Relaxed crystal structures

CuBe2 (Fd-3m), relaxed in r2SCAN:
{"group": "Fd-3m", "origin": 2, "cell": {"a": 5.962}, "sites": [["Cu", "8a", 0.125, 0.125, 0.125], ["Be", "16d", 0.5, 0.5, 0.5]]}

NbBe2 (Fd-3m), relaxed in r2SCAN:
{"group": "Fd-3m", "origin": 2, "cell": {"a": 6.531}, "sites": [["Nb", "8a", 0.125, 0.125, 0.125], ["Be", "16d", 0.5, 0.5, 0.5]]}

ZrBe2 (Fd-3m), relaxed in r2SCAN:
{"group": "Fd-3m", "origin": 2, "cell": {"a": 6.837}, "sites": [["Zr", "8a", 0.125, 0.125, 0.125], ["Be", "16d", 0.5, 0.5, 0.5]]}

FeBe2 (Fd-3m), relaxed in r2SCAN:
{"group": "Fd-3m", "origin": 2, "cell": {"a": 5.921}, "sites": [["Fe", "8a", 0.125, 0.125, 0.125], ["Be", "16d", 0.5, 0.5, 0.5]]}

MnBe2 (Fd-3m), relaxed in r2SCAN:
{"group": "Fd-3m", "origin": 2, "cell": {"a": 6.078}, "sites": [["Mn", "8a", 0.125, 0.125, 0.125], ["Be", "16d", 0.5, 0.5, 0.5]]}

MnBe2 (Fd-3m), no spin, relaxed in r2SCAN:
{"group": "Fd-3m", "origin": 2, "cell": {"a": 5.825}, "sites": [["Mn", "8a", 0.125, 0.125, 0.125], ["Be", "16d", 0.5, 0.5, 0.5]]}

CrBe2 (Fd-3m), relaxed in r2SCAN:
{"group": "Fd-3m", "origin": 2, "cell": {"a": 6.115}, "sites": [["Cr", "8a", 0.125, 0.125, 0.125], ["Be", "16d", 0.5, 0.5, 0.5]]}
